Relaxed structures: amorphous SiO2/HfO2 with an oxide layer of 75% Cs and 25% Dy

Each slab has the added oxide between SiO2 below and HfO2 above. Learned potentials melted, quenched and relaxed it. DFT then relaxed only its middle, for up to 12 steps.

A slab (Cs6Dy2Hf24O102Si24), relaxed in r2SCAN:
158
Lattice="10.5 0 0 0 10.5 0 0 0 30" pbc="T T F"
O 8.869 8.301 5.261
O 10.175 5.834 5.382
O 0.759 0.532 5.518
O 6.502 7.397 5.508
O 6.655 10.052 5.511
O 6.299 2.237 5.647
O 0.396 3.266 5.564
O 8.28 4 5.662
O 0.887 8.255 5.823
Si 10.03 7.358 5.949
Si 7.415 8.677 5.905
Si 9.808 4.388 6.057
O 5.803 4.938 6.06
Si 6.811 3.659 6.254
Si 0.844 1.93 6.369
Si 6.358 0.833 6.492
Si 0.954 9.727 6.504
Si 6.037 6.415 6.703
O 2.39 1.992 6.932
O 4.859 0.7 7.208
O 2.43 9.941 7.172
O 4.779 7.23 7.345
O 7.738 0.859 7.391
O 9.678 7.114 7.512
O 7.6 8.695 7.548
O 10.159 9.803 7.526
Si 3.263 0.778 7.643
O 10.222 1.77 7.569
O 9.866 4.404 7.671
O 6.827 3.411 7.851
O 7.197 6.24 7.862
Si 9.21 0.554 8.038
Si 8.287 7.394 8.28
O 2.878 5.903 8.413
O 4.265 3.652 8.669
Si 3.914 7.117 8.688
Si 5.818 3.32 9.14
O 1.468 3.867 9.12
Si 10.49 4.375 9.09
O 3.16 0.841 9.225
Si 3.008 4.497 9.241
O 3.087 8.338 9.284
O 9.092 0.577 9.629
O 5.071 6.766 9.807
O 8.634 7.801 9.776
O 5.99 1.916 9.864
O 6.183 4.447 10.207
O 9.588 4.947 10.217
O 0.683 8.031 10.251
Si 2.22 8.337 10.666
O 3.162 4.802 10.78
Si 3.131 0.667 10.853
Si 5.849 5.848 10.905
Si 9.732 8.114 10.945
Si 8.771 0.473 11.233
O 2.287 9.812 11.27
O 4.626 0.335 11.384
Si 5.914 1.348 11.438
O 7.341 6.271 11.358
O 7.198 0.312 11.503
O 2.462 1.948 11.465
Si 8.772 5.551 11.608
O 2.707 7.219 11.74
O 9.45 9.524 11.669
O 9.367 1.764 11.975
O 9.673 6.857 12
Si 3.309 5.715 12.132
O 4.94 5.904 12.238
O 5.854 2.435 12.56
O 8.656 4.318 12.559
Si 9.254 2.882 13.237
O 2.641 4.988 13.332
Dy 2.277 2.675 13.457
O 0.218 3.256 13.711
O 8.209 2.461 14.342
Cs 5.833 8.257 14.519
Cs 1.706 8.576 14.475
O 1.769 0.909 14.728
Dy 6.078 3.088 14.815
O 4.003 2.419 14.854
O 5.757 5.137 15.379
Hf 3.181 1.059 16.043
Cs 1.424 5.115 15.954
O 3.92 9.758 16.198
Cs 9.449 0.705 16.452
Cs 8.442 5.413 16.473
O 3.422 7.109 16.511
O 6.565 2.452 16.864
Hf 4.864 5.768 17.03
O 6.235 7.36 17.244
O 3.617 4.252 17.426
O 2.379 1.627 17.676
Hf 3.681 8.597 17.897
O 1.062 4.001 18.411
O 1.966 9.34 18.531
O 5.916 4.847 18.597
O 8.28 9.394 18.61
Hf 6.547 2.88 18.759
O 5.264 9.524 18.753
Hf 2.941 3.148 18.936
O 8.498 3.68 18.894
O 8.587 6.657 18.96
Hf 6.939 8.001 18.997
O 4.216 6.923 19.103
O 9.96 1.046 19.291
O 4.682 2.013 19.337
Hf 10.382 3.008 19.518
O 7.078 1.315 19.943
Cs 1.159 6.736 19.933
Hf 1.456 0.045 20.148
O 1.635 2.045 20.188
Hf 8.565 10.435 20.242
Hf 5.196 0.265 20.316
Hf 8.232 5.302 20.329
Hf 5.027 5.555 20.358
O 3.428 4.319 20.613
O 6.674 6.734 20.597
O 6.624 4.117 20.834
O 6.765 9.43 20.828
O 10.348 9.492 20.836
O 3.312 9.936 20.771
O 10.053 4.376 20.879
O 1.493 0.257 22.471
O 4.997 0.252 22.47
O 8.501 0.256 22.474
O 1.497 5.507 22.483
O 4.999 5.502 22.479
O 8.504 5.505 22.478
O 1.5 2.98 22.678
O 4.996 2.976 22.668
O 8.502 2.979 22.673
O 1.501 8.227 22.671
O 5.002 8.225 22.665
O 8.505 8.227 22.668
Hf 3.25 4.094 22.966
Hf 6.749 4.093 22.959
Hf 10.251 4.096 22.967
Hf 3.251 9.342 22.95
Hf 6.753 9.343 22.954
Hf 10.252 9.346 22.956
Hf 1.498 1.504 24.061
Hf 4.997 1.505 24.056
Hf 8.499 1.507 24.06
Hf 1.502 6.761 24.066
Hf 5.003 6.759 24.06
Hf 8.504 6.759 24.061
O 3.247 0.211 24.421
O 6.748 0.212 24.427
O 10.249 0.214 24.431
O 3.251 5.466 24.437
O 6.754 5.463 24.431
O 10.251 5.466 24.441
O 3.251 2.653 24.493
O 6.746 2.653 24.483
O 10.248 2.656 24.493
O 3.254 7.908 24.484
O 6.752 7.905 24.482
O 10.252 7.91 24.488

A slab (Cs6Dy2Hf24O102Si24), relaxed in r2SCAN:
158
Lattice="10.5 0 0 0 10.5 0 0 0 30" pbc="T T F"
O 4.819 0.511 5.174
O 2.461 5.691 5.337
O 5.513 8.206 5.326
O 1.726 8.403 5.441
O 7.354 10.024 5.441
O 10.147 10.12 5.414
O 2.208 0.648 5.502
O 3.628 3.132 5.528
O 5.112 5.533 5.514
O 7.657 6.452 5.479
O 10.402 6.494 5.708
Si 5.764 9.775 5.769
Si 3.611 1.467 5.85
Si 3.704 4.766 5.94
Si 6.106 6.777 5.918
Si 1.202 9.896 5.92
Si 1.471 6.856 5.975
Si 8.765 9.824 6.258
Si 8.962 6.721 6.449
O 8.879 8.307 6.854
O 8.666 0.412 7.448
O 5.441 9.821 7.376
O 3.866 1.414 7.451
O 6.324 6.992 7.523
O 1.096 9.805 7.525
O 8.414 3.063 7.596
O 3.632 4.993 7.561
O 1.766 6.825 7.584
O 8.94 5.704 7.729
Si 7.987 1.631 8.245
Si 5.03 0.634 8.268
O 6.371 1.542 8.318
Si 3.048 6.274 8.406
Si 8.961 4.293 8.526
O 4.09 7.516 8.604
O 0.04 3.918 8.886
Si 5.682 7.463 8.918
O 0.961 1.313 9.148
Si 0.892 10.194 9.058
O 4.385 0.307 9.701
O 8.576 1.595 9.738
O 6.339 8.743 9.704
Si 0.897 2.815 9.774
O 7.881 4.351 9.778
O 9.986 9.804 9.766
O 2.713 5.765 9.886
O 1.926 9.239 9.887
O 2.494 3.077 9.982
O 5.899 6.293 10.017
O 5.249 3.538 10.643
Si 6.842 3.932 11.004
O 10.465 2.833 11.13
Si 3.679 3.188 11.114
Si 9.019 2.07 11.224
Si 4.334 0.251 11.332
Si 6.735 9.043 11.28
Si 9.702 9.832 11.363
Si 2.933 5.938 11.477
Si 1.963 8.813 11.466
O 8.32 9.05 11.501
Si 5.85 6.403 11.646
O 3.85 1.728 11.831
O 7.693 2.794 11.799
O 1.962 7.21 11.827
O 5.868 10.339 11.752
O 3.311 9.618 11.927
O 2.993 4.386 12.036
O 9.37 0.751 12.068
O 6.701 5.124 12.098
O 4.317 6.469 12.065
O 0.538 9.286 12.114
O 6.392 7.786 12.22
Cs 9.992 6.214 14.402
Cs 0.351 1.575 14.983
Cs 6.676 2.234 15.133
O 8.944 4.105 15.155
O 2.746 0.609 15.89
Cs 2.633 4.657 16.387
Cs 3.314 8.236 16.48
Cs 8.388 8.843 16.804
O 4.629 2.867 17.13
O 0.473 3.009 17.291
Dy 9.087 4.208 17.287
O 5.19 10.146 17.287
Hf 3.829 1.098 17.392
O 10.373 6.123 17.379
O 7.35 2.91 17.614
Hf 5.854 3.268 18.81
O 7.672 0.304 18.879
O 2.399 1.268 18.943
O 4.663 5.013 18.88
O 7.248 5.088 19.012
O 1.909 8.128 19.033
O 4.603 8.095 19.028
O 9.85 8.327 19.031
O 1.942 4.822 19.076
O 7.121 8.105 19.092
Hf 0.903 2.975 19.216
O 5.115 1.347 19.259
Hf 0.513 6.565 19.25
Hf 5.874 9.852 19.255
O 9.897 4.277 19.544
Dy 0.622 10.049 19.531
Hf 5.805 6.551 19.586
O 10.099 1.55 19.694
Hf 8.366 1.019 20.581
Hf 3.273 4.815 20.625
Hf 3.203 8.225 20.627
Hf 8.518 8.273 20.622
Hf 3.549 1.362 20.726
O 4.502 3.184 20.726
Hf 8.366 4.836 20.681
O 9.598 6.507 20.736
O 4.389 9.971 20.71
O 7.432 2.941 20.864
O 4.404 6.499 21.027
O 9.594 9.93 21.04
O 1.962 2.942 21.062
O 1.855 6.494 21.082
O 7.029 9.911 21.142
O 1.955 9.95 21.143
O 7.103 6.489 21.178
O 3.046 1.213 22.764
O 8.299 1.214 22.781
O 3.042 4.712 22.763
O 8.294 4.717 22.781
O 3.047 8.226 22.765
O 8.303 8.223 22.782
O 0.516 1.213 22.968
O 5.773 1.216 22.974
O 0.514 4.712 22.964
O 5.768 4.717 22.967
O 0.519 8.215 22.969
O 5.774 8.218 22.973
Hf 1.63 2.963 23.247
Hf 1.629 6.464 23.246
Hf 1.634 9.965 23.25
Hf 6.884 2.966 23.263
Hf 6.883 6.466 23.264
Hf 6.888 9.967 23.267
Hf 4.293 1.215 24.354
Hf 9.551 1.211 24.364
Hf 4.292 4.715 24.352
Hf 9.548 4.712 24.363
Hf 4.296 8.218 24.352
Hf 9.553 8.213 24.364
O 2.999 2.967 24.721
O 8.253 2.965 24.737
O 3 6.467 24.715
O 8.253 6.466 24.738
O 3.003 9.97 24.725
O 8.257 9.966 24.743
O 0.196 2.962 24.782
O 5.439 2.968 24.782
O 0.196 6.46 24.779
O 5.438 6.466 24.783
O 0.2 9.963 24.785
O 5.443 9.965 24.786

A slab (Cs6Dy2Hf24O102Si24), relaxed in r2SCAN:
158
Lattice="10.5 0 0 0 10.5 0 0 0 30" pbc="T T F"
O 3.032 5.545 5.232
O 3.666 2.724 5.309
O 1.016 7.548 5.267
O 8.821 7.913 5.534
O 10.329 9.98 5.458
O 4.324 0.111 5.694
O 6.169 8.656 5.657
O 1.853 0.997 5.84
O 6.963 6.157 5.897
Si 2.386 6.914 5.914
O 3.54 8.05 5.895
Si 10.304 8.427 5.936
O 9.912 2.078 5.954
Si 3.625 4.202 5.999
Si 3.38 1.358 6.161
Si 7.364 7.682 6.201
Si 4.714 9.126 6.238
Si 0.332 0.782 6.276
O 7.902 3.769 6.386
O 5.187 4.408 6.366
O 10.488 4.592 6.677
Si 6.7 4.818 6.743
Si 9.413 3.357 6.821
O 2.556 3.998 7.222
O 1.871 6.428 7.398
Si 1.29 4.928 7.634
O 10.494 8.426 7.566
O 3.558 1.579 7.768
O 7.48 7.823 7.8
O 4.841 9.188 7.84
O 0.295 0.471 7.879
O 9.469 2.91 8.382
O 6.757 5.049 8.354
Si 10.331 9.633 8.655
O 9.264 5.971 8.764
O 4.723 3.605 8.982
Si 8.465 7.403 9.027
O 0.846 4.62 9.148
Si 3.997 2.119 9.211
Si 9.717 4.422 9.234
O 9.017 8.961 9.399
Si 4.735 9.686 9.399
O 4.907 0.807 9.678
Si 5.831 4.621 9.661
O 0.856 9.574 9.9
O 2.7 2.35 10.136
O 5.926 8.847 10.101
O 3.37 9.187 10.125
O 5.399 6.096 10.304
O 7.756 7.092 10.429
O 9.132 3.944 10.603
O 8.579 1.035 10.834
O 6.376 3.719 10.895
Si 6.232 7.422 10.909
Si 2.025 9.515 11.007
Si 9.185 2.426 11.301
Cs 2.717 5.55 11.329
O 0.301 2.25 11.486
Si 1.928 2.025 11.574
O 2.187 0.423 11.779
Dy 8.149 9.613 11.888
O 1.862 8.414 12.176
O 0.327 6.329 12.405
O 6.349 7.914 12.398
Si 6.708 3.465 12.483
O 8.273 3.003 12.564
O 2.502 2.934 12.712
O 9.853 8.821 12.857
Si 0.548 7.73 13.073
O 6.102 4.789 13.22
O 5.984 2.236 13.272
O 7.598 0.172 13.655
Cs 0.03 4.165 13.909
Cs 4.119 9.264 14.005
Si 6.956 1.438 14.411
Si 6.307 5.66 14.598
O 0.994 7.588 14.705
O 7.868 5.846 14.835
O 5.135 6.751 14.863
Cs 3.657 3.112 15.033
O 7.938 2.468 15.171
O 5.793 0.833 15.448
Cs 8.706 8.725 15.527
O 5.921 4.805 16.029
Dy 8.155 4.296 16.409
O 10.15 5.504 16.411
Hf 1.057 6.777 16.678
Hf 5.023 6.503 16.945
O 3.141 7.273 16.921
O 6.594 7.648 17.084
Hf 5.195 1.04 17.317
O 6.531 2.548 17.497
O 3.48 10.382 17.452
O 1.008 8.501 18.005
O 1.439 5.657 18.37
Hf 3.088 8.767 18.573
O 5.932 10.29 18.597
O 7.969 4.542 18.673
O 5.003 5.173 18.653
O 8.651 7.279 18.825
O 4.841 7.804 18.833
O 8.513 9.833 18.791
Hf 6.878 8.381 18.885
O 4.536 2.075 19.147
Hf 6.222 3.547 19.165
Hf 10.082 8.572 19.398
Cs 1.559 2.069 19.81
O 2.857 7.282 20.204
O 6.919 1.911 20.3
Hf 8.451 5.742 20.266
Hf 1.426 5.774 20.309
O 3.461 9.976 20.334
Hf 8.277 0.497 20.42
Hf 5.094 0.592 20.357
Hf 4.674 6.257 20.364
O 6.668 7.046 20.39
O 10.357 7.117 20.64
O 10.172 4.567 20.779
O 3.201 4.746 20.828
O 10.115 10.056 20.779
O 6.677 4.603 20.883
O 6.758 9.797 20.857
O 1.447 0.588 22.478
O 4.955 0.59 22.473
O 8.457 0.584 22.482
O 1.444 5.835 22.479
O 4.953 5.835 22.475
O 8.449 5.834 22.478
O 1.448 3.311 22.667
O 4.951 3.313 22.668
O 8.448 3.307 22.667
O 1.452 8.563 22.67
O 4.956 8.565 22.658
O 8.458 8.56 22.67
Hf 3.198 4.431 22.96
Hf 6.702 4.431 22.962
Hf 10.197 4.43 22.96
Hf 3.205 9.682 22.956
Hf 6.708 9.683 22.956
Hf 10.205 9.683 22.967
Hf 1.45 1.846 24.059
Hf 4.952 1.848 24.057
Hf 8.45 1.846 24.063
Hf 1.449 7.097 24.059
Hf 4.952 7.1 24.052
Hf 8.451 7.095 24.06
O 3.206 0.558 24.424
O 6.702 0.559 24.426
O 10.205 0.557 24.439
O 3.2 5.81 24.424
O 6.702 5.809 24.43
O 10.199 5.806 24.43
O 3.199 2.999 24.487
O 6.7 3 24.491
O 10.198 2.998 24.488
O 3.205 8.249 24.481
O 10.202 8.248 24.495
O 6.7 8.25 24.482

A slab (Cs6Dy2Hf24O102Si24), relaxed in r2SCAN:
158
Lattice="10.5 0 0 0 10.5 0 0 0 30" pbc="T T F"
O 9.397 2.346 5.139
O 8.346 4.826 5.146
O 0.727 4.237 5.172
Si 9.644 3.925 5.541
O 1.41 1.772 5.609
O 10.32 10.194 5.63
O 3.377 3.662 5.816
O 6.551 6.678 5.752
Si 10.37 1.303 5.925
Si 1.814 3.294 6.019
O 2.364 9.515 6.134
Si 7.235 5.285 6.262
O 6.019 4.172 6.407
O 4.699 8.564 6.358
Si 0.819 9.331 6.584
O 4.219 6.012 6.677
Si 5.361 7.169 6.744
Si 4.443 4.417 6.8
O 0.429 7.787 6.913
O 9.6 4.135 7.128
Si 3.451 9.07 7.262
O 9.992 1.498 7.506
O 1.483 3.366 7.617
O 7.773 5.666 7.772
O 2.749 7.837 8.1
O 0.869 9.965 8.085
Si 0.24 4.218 8.246
O 4.112 3.984 8.325
Si 1.226 7.245 8.261
O 5.928 7.349 8.272
O 4.053 10.207 8.265
O 0.948 5.666 8.358
Si 10.428 0.563 8.76
Si 7.17 6.572 8.958
O 9.017 0.017 9.379
Si 4.657 0.342 9.618
O 6.295 0.399 9.593
O 4.032 1.789 9.553
O 8.217 7.637 9.62
O 10.263 3.679 9.658
O 0.746 7.749 9.71
Si 3.763 3.33 9.777
O 0.807 1.299 9.882
O 6.73 5.593 10.16
Si 7.74 0.35 10.333
O 2.244 3.466 10.414
Si 0.783 2.771 10.564
O 4.78 3.819 10.918
O 4.162 10.194 11.026
O 8.056 1.727 11.115
Si 8.37 8.133 11.17
Si 0.879 8.089 11.263
O 7.611 9.565 11.367
O 1.681 9.456 11.5
O 8.472 4.319 11.743
Si 7.3 5.425 11.665
O 9.855 8.419 11.713
O 10.471 2.653 11.961
O 7.828 6.918 12.106
Si 8.818 2.765 12.178
O 1.393 6.894 12.2
Si 2.958 10.223 12.156
O 3.727 5.734 12.262
Si 4.699 4.442 12.427
O 6.188 5.044 12.741
O 2.566 1.104 12.826
Si 2.401 5.998 13.139
O 3.537 9.22 13.314
Cs 5.826 0.938 13.545
O 8.406 2.39 13.641
O 4.343 3.421 13.572
O 1.7 4.683 13.655
Cs 10.391 0.053 14.045
O 2.872 6.93 14.406
Dy 2.43 2.763 14.506
Cs 9.62 5.537 14.493
Si 3.303 8.447 14.706
O 4.662 8.607 15.607
O 0.603 2.828 15.74
O 10.003 8.171 15.764
O 2.213 9.095 15.771
O 3.766 1.099 15.96
Cs 8.154 2.289 16.459
O 3.214 3.658 16.454
Cs 7.544 8.928 16.533
O 1.25 6.152 16.991
Hf 3.833 9.859 17.048
Hf 0.77 8.018 17.122
Cs 4.365 6.046 17.158
Dy 0.897 4.062 17.388
Hf 3.942 2.31 17.586
O 5.511 0.24 17.823
O 9.192 4.512 18.216
O 2.857 0.635 18.319
O 2.908 8.466 18.346
O 0.122 9.758 18.48
O 5.769 2.78 18.569
O 10.109 2.134 18.675
O 6.694 6.989 18.693
O 9.841 7.411 18.689
O 2.365 2.972 18.787
Hf 8.403 6.103 19.124
Hf 1.109 0.908 19.194
Hf 6.125 0.731 19.688
O 7.462 9.749 19.802
Hf 9.492 3.32 20.133
O 0.585 4.659 20.153
O 4.831 9.726 20.24
O 4.216 4.606 20.265
Hf 6.312 8.188 20.322
Hf 10.193 8.64 20.26
Hf 2.997 8.671 20.344
Hf 5.934 3.684 20.405
O 7.794 4.626 20.397
Hf 2.337 3.885 20.531
O 7.771 2.008 20.62
O 1.332 9.973 20.631
O 4.837 1.934 20.822
O 4.482 7.301 20.819
O 8.225 7.347 20.824
O 1.187 7.444 20.754
O 1.034 2.159 20.861
O 2.801 3.221 22.437
O 6.301 3.223 22.438
O 9.795 3.225 22.439
O 2.8 8.473 22.449
O 6.302 8.475 22.45
O 9.794 8.477 22.451
O 2.803 0.695 22.634
O 6.304 0.695 22.638
O 9.802 0.697 22.638
O 2.803 5.948 22.641
O 6.305 5.948 22.642
O 9.803 5.95 22.645
Hf 1.052 1.811 22.92
Hf 4.554 1.81 22.92
Hf 8.052 1.813 22.923
Hf 1.053 7.063 22.934
Hf 4.555 7.062 22.934
Hf 8.053 7.066 22.938
Hf 2.803 4.472 24.023
Hf 6.304 4.472 24.026
Hf 9.803 4.474 24.026
Hf 2.803 9.728 24.029
Hf 6.303 9.728 24.032
Hf 9.802 9.73 24.033
O 1.052 3.18 24.391
O 4.553 3.179 24.392
O 8.051 3.18 24.398
O 1.05 8.434 24.404
O 4.552 8.433 24.406
O 8.05 8.434 24.412
O 1.054 0.375 24.451
O 4.552 0.375 24.452
O 8.053 0.377 24.454
O 1.056 5.62 24.457
O 4.553 5.619 24.456
O 8.055 5.621 24.458

A slab (Cs6Dy2Hf24O102Si24), relaxed in r2SCAN:
158
Lattice="10.5 0 0 0 10.5 0 0 0 30" pbc="T T F"
O 9.19 0.723 5.141
O 6.332 1.3 5.12
O 3.861 0.31 5.284
O 1.359 10.039 5.367
O 3.289 8.157 5.547
O 3.444 5.372 5.7
Si 7.74 1.018 5.895
Si 2.856 9.693 5.93
Si 10.483 0.13 6.012
Si 4.929 1.329 5.974
O 4.402 2.863 6.054
Si 3.821 6.833 6.327
O 5.456 6.79 6.344
Si 3.469 4.04 6.65
O 7.414 4.981 6.613
O 1.947 3.514 6.699
O 8.003 7.577 6.71
O 7.447 10.14 6.677
O 9.841 3.925 6.848
O 0.426 1.409 6.882
O 7.867 2.301 6.881
O 9.927 9.384 6.886
Si 6.879 6.454 7.038
Si 0.567 2.962 7.274
Si 8.284 3.799 7.309
Si 8.409 9.022 7.315
O 5.157 0.792 7.508
O 3.045 9.826 7.56
O 3.082 6.84 7.805
O 3.98 4.497 8.155
O 5.314 8.679 8.328
Si 4.472 10.071 8.333
O 6.716 6.516 8.658
O 0.556 2.949 8.892
O 8.104 3.951 8.901
O 8.279 9.181 8.907
Si 3.481 5.81 8.982
Si 5.724 7.554 9.41
O 4.16 10.459 9.839
O 2.248 5.402 9.866
O 4.501 6.655 9.953
Si 7.592 4.026 10.426
Si 7.945 8.95 10.45
O 2.055 1.472 10.5
Si 0.832 2.533 10.454
O 5.942 4.122 10.599
O 6.428 8.357 10.623
Si 3.441 0.791 11.041
O 9.957 1.862 11.088
O 7.359 2.337 11.082
O 8.816 7.808 11.135
O 8.146 10.362 11.13
O 0.266 6.152 11.23
O 4.508 1.989 11.36
Si 1.664 5.355 11.372
O 1.256 3.753 11.488
O 8.414 4.804 11.471
Si 8.549 1.311 11.671
Si 5.755 2.921 11.732
Si 10.103 7.373 11.968
O 0.595 8.687 12.211
O 3.205 10.303 12.253
O 2.574 6.071 12.483
Cs 6.361 6.29 12.9
Dy 3.086 8.366 13.122
O 8.357 1.244 13.249
O 5.869 3.331 13.228
O 9.833 7.25 13.604
Si 0.168 8.701 13.86
O 9.707 9.869 14.295
Cs 3.245 3.807 14.437
Cs 8.956 3.935 14.369
O 4.756 8.496 14.382
Si 8.367 0.263 14.627
O 1.565 8.696 14.61
O 7.061 9.779 14.659
Si 5.982 8.735 15.44
O 6.678 7.241 15.607
O 8.617 1.226 15.832
Cs 1.098 6.474 16.408
Cs 0.969 1.246 16.503
Cs 5.837 1.738 16.568
O 5.595 9.322 16.878
O 9.164 8.044 17.014
O 2.213 3.88 17.06
O 8.892 5.048 17.056
Hf 7.802 6.738 17.177
O 3.866 0.08 18.796
O 7.253 0.123 18.791
O 0.217 2.835 18.799
O 7.128 5.48 18.813
O 7.212 7.955 18.797
O 4.096 2.81 18.928
O 7.356 2.939 18.937
O 4.016 5.319 18.921
O 0.471 5.386 18.885
O 3.894 8.027 18.943
O 0.651 8.312 18.91
Dy 9.022 9.27 18.885
Hf 2.241 4.163 18.953
Hf 9.161 4.254 18.959
Hf 5.598 9.437 19.06
Hf 5.641 4.164 19.45
Hf 2.342 9.247 19.358
O 9.336 0.502 20.225
O 1.89 0.457 20.291
Hf 3.872 1.498 20.388
Hf 7.434 1.481 20.354
Hf 0.401 6.767 20.4
Hf 0.32 1.796 20.508
O 9.096 5.66 20.451
Hf 3.933 6.691 20.483
Hf 7.341 6.789 20.51
O 5.605 0.395 20.594
O 2.158 5.724 20.622
O 2.17 2.937 20.814
O 9.091 8.133 20.828
O 9.115 2.981 20.912
O 5.662 5.584 20.896
O 5.676 8.182 20.855
O 5.661 2.866 20.967
O 2.245 8.205 20.989
O 0.401 1.766 22.573
O 3.897 1.767 22.575
O 7.4 1.766 22.574
O 0.401 7.017 22.577
O 3.898 7.016 22.578
O 7.397 7.018 22.578
O 0.398 4.288 22.766
O 3.899 4.289 22.77
O 7.399 4.289 22.768
O 0.399 9.538 22.768
O 3.902 9.541 22.767
O 7.398 9.538 22.771
Hf 2.148 3.171 23.058
Hf 5.648 3.171 23.058
Hf 9.149 3.17 23.058
Hf 2.15 8.421 23.061
Hf 5.647 8.419 23.064
Hf 9.149 8.42 23.062
Hf 0.399 0.505 24.154
Hf 3.9 0.505 24.156
Hf 7.399 0.504 24.157
Hf 0.399 5.754 24.156
Hf 3.898 5.755 24.159
Hf 7.399 5.754 24.157
O 2.147 1.794 24.531
O 5.65 1.789 24.526
O 9.149 1.79 24.527
O 2.149 7.045 24.534
O 5.646 7.04 24.533
O 9.149 7.041 24.531
O 2.146 4.603 24.585
O 5.65 4.599 24.587
O 9.149 4.601 24.585
O 5.648 9.849 24.593
O 2.15 9.855 24.584
O 9.15 9.851 24.589

A slab (Cs6Dy2Hf24O102Si24), relaxed in r2SCAN:
158
Lattice="10.5 0 0 0 10.5 0 0 0 30" pbc="T T F"
O 3.067 4.83 5.144
O 4.667 7.1 5.213
O 5.625 4.54 5.264
O 2.52 8.545 5.34
O 5.421 1.825 5.525
O 1.335 2.779 5.554
O 0.708 10.421 5.597
Si 4.436 5.567 5.658
O 0.04 7.7 5.674
O 4.965 9.688 5.657
O 9.241 5.176 5.785
Si 4.02 8.399 5.949
O 3.071 0.876 6.045
O 7.597 3.036 6.023
Si 5.995 3.208 6.129
Si 1.106 8.886 6.057
Si 1.522 1.25 6.16
Si 2.011 4.146 6.186
Si 4.64 0.647 6.291
Si 10.241 6.297 6.452
O 1.077 5.396 6.64
Si 8.636 4.002 6.754
O 4.352 5.691 7.279
O 9.753 3.099 7.495
O 2.792 3.655 7.54
O 3.855 8.33 7.578
O 1.115 1.322 7.705
O 5.402 3.393 7.653
O 1.316 8.785 7.683
O 5.012 0.699 7.875
O 7.817 4.798 7.91
O 9.558 6.74 7.872
Si 4.153 4.334 8.138
Si 10.461 2.067 8.513
Si 2.661 8.774 8.601
Si 8.626 5.834 8.84
O 9.633 0.879 9.316
O 3.096 10.16 9.308
Si 4.522 0.444 9.42
O 7.498 6.701 9.586
O 0.502 3.014 9.695
O 4.174 4.657 9.68
O 2.5 7.682 9.772
O 9.532 5.138 9.943
O 5.773 10.198 10.105
O 4.175 1.785 10.298
Cs 7.097 2.929 10.552
Si 9.56 0.353 10.901
O 8.002 0.225 11.232
Si 4.359 5.117 11.227
Si 7.086 6.774 11.153
Si 0.562 2.926 11.31
Si 3.06 7.651 11.309
O 5.74 5.926 11.375
O 10.281 9.473 11.35
Si 9.694 5.542 11.512
Si 6.597 9.863 11.503
O 2.114 2.984 11.621
O 7.127 8.305 11.569
O 10.252 1.581 11.739
O 3.13 6.047 11.68
O 0.07 6.862 11.672
O 4.373 8.42 11.679
Si 3.609 2.372 11.762
O 4.522 3.728 12.031
O 8.185 5.89 12.014
O 10.35 4.183 12.09
O 1.98 8.426 12.278
Si 0.36 8.315 12.357
O 5.936 10.374 12.822
O 3.623 1.396 12.966
Dy 3.787 9.825 13.39
O 10.427 8.252 13.886
Cs 6.736 7.602 14.649
O 1.754 9.888 14.82
Cs 6.425 2.249 15.221
Cs 1.249 5.227 15.209
Si 0.411 9.052 15.322
O 4.514 9.313 15.258
O 9.111 4.019 15.822
O 9.582 9.747 15.844
O 6.368 5.157 16.277
O 1.186 8.186 16.502
Hf 3.064 9.432 16.544
Cs 0.3 1.817 16.604
O 8.683 6.997 16.625
O 3.899 3.637 16.712
O 3.531 6.788 16.792
O 3.084 0.808 16.976
Hf 8.224 5.161 17.034
Hf 4.78 5.296 17.495
Dy 8.644 8.781 17.771
Hf 4.142 2.161 18.064
O 0.398 5.874 18.23
O 5.734 0.954 18.34
Hf 2.041 7.021 18.271
O 3.129 8.891 18.484
O 10.085 10.028 18.705
O 5.408 3.689 18.762
O 8.649 4.471 18.934
O 6.31 6.115 18.92
O 3.203 5.571 18.995
O 6.869 8.984 19.218
O 2.876 2.62 19.527
O 9.166 7.604 19.747
Hf 9.93 5.752 19.967
Hf 6.532 0.383 20.09
O 1.425 7.814 20.099
Cs 10.287 2.214 20.166
Hf 6.727 4.119 20.241
O 7.225 2.253 20.295
Hf 6.52 7.385 20.393
Hf 3.064 4.291 20.505
Hf 3.174 9.094 20.522
Hf 10.239 9.24 20.471
O 4.655 7.748 20.702
O 4.711 0.011 20.911
O 1.186 5.015 20.909
O 8.051 5.595 21.036
O 1.431 10.285 20.995
O 8.44 10.312 20.973
O 4.922 4.888 21.051
O 3.055 3.836 22.628
O 6.554 3.837 22.626
O 10.057 3.838 22.627
O 3.055 9.087 22.626
O 6.556 9.088 22.624
O 10.056 9.088 22.625
O 3.057 1.114 22.821
O 6.556 1.114 22.819
O 10.058 1.115 22.82
O 3.056 6.363 22.823
O 6.557 6.364 22.819
O 10.057 6.365 22.82
Hf 1.306 0.002 23.11
Hf 4.806 0.001 23.109
Hf 8.307 0.002 23.108
Hf 1.306 5.25 23.112
Hf 4.806 5.25 23.111
Hf 8.307 5.251 23.111
Hf 3.057 2.586 24.211
Hf 6.557 2.586 24.21
Hf 10.057 2.586 24.209
Hf 3.058 7.837 24.211
Hf 6.557 7.837 24.207
Hf 10.057 7.838 24.21
O 1.307 1.439 24.634
O 4.807 1.441 24.634
O 8.306 1.439 24.633
O 1.304 3.881 24.587
O 4.806 3.882 24.586
O 8.306 3.88 24.583
O 1.306 6.69 24.636
O 4.808 6.692 24.633
O 8.307 6.69 24.635
O 1.304 9.132 24.584
O 4.807 9.132 24.583
O 8.305 9.131 24.581
